Relaxed crystal structures

DyNiIn (P-62m), relaxed in r2SCAN:
{"group": "P-62m", "cell": {"a": 7.331, "c": 3.833}, "sites": [["Dy", "3f", 0.4112, 0, 0], ["Ni", "1a", 0, 0, 0], ["Ni", "2d", "1/3", "2/3", 0.5], ["In", "3g", 0.748, 0, 0.5]]}

Dy3Ni2IrZn3 (P-62m), relaxed in r2SCAN:
{"group": "P-62m", "cell": {"a": 7.002, "c": 3.817}, "sites": [["Dy", "3f", 0.4071, 0, 0], ["Ir", "1a", 0, 0, 0], ["Ni", "2d", "1/3", "2/3", 0.5], ["Zn", "3g", 0.7465, 0, 0.5]]}

NiRhSi (P-62m), relaxed in r2SCAN:
{"group": "P-62m", "cell": {"a": 5.863, "c": 3.621}, "sites": [["Rh", "3f", 0.4107, 0, 0], ["Si", "1a", 0, 0, 0], ["Si", "2d", "1/3", "2/3", 0.5], ["Ni", "3g", 0.7517, 0, 0.5]]}

NiRhGe (P-62m), relaxed in r2SCAN:
{"group": "P-62m", "cell": {"a": 6.015, "c": 3.698}, "sites": [["Rh", "3f", 0.4128, 0, 0], ["Ge", "1a", 0, 0, 0], ["Ge", "2d", "1/3", "2/3", 0.5], ["Ni", "3g", 0.7531, 0, 0.5]]}
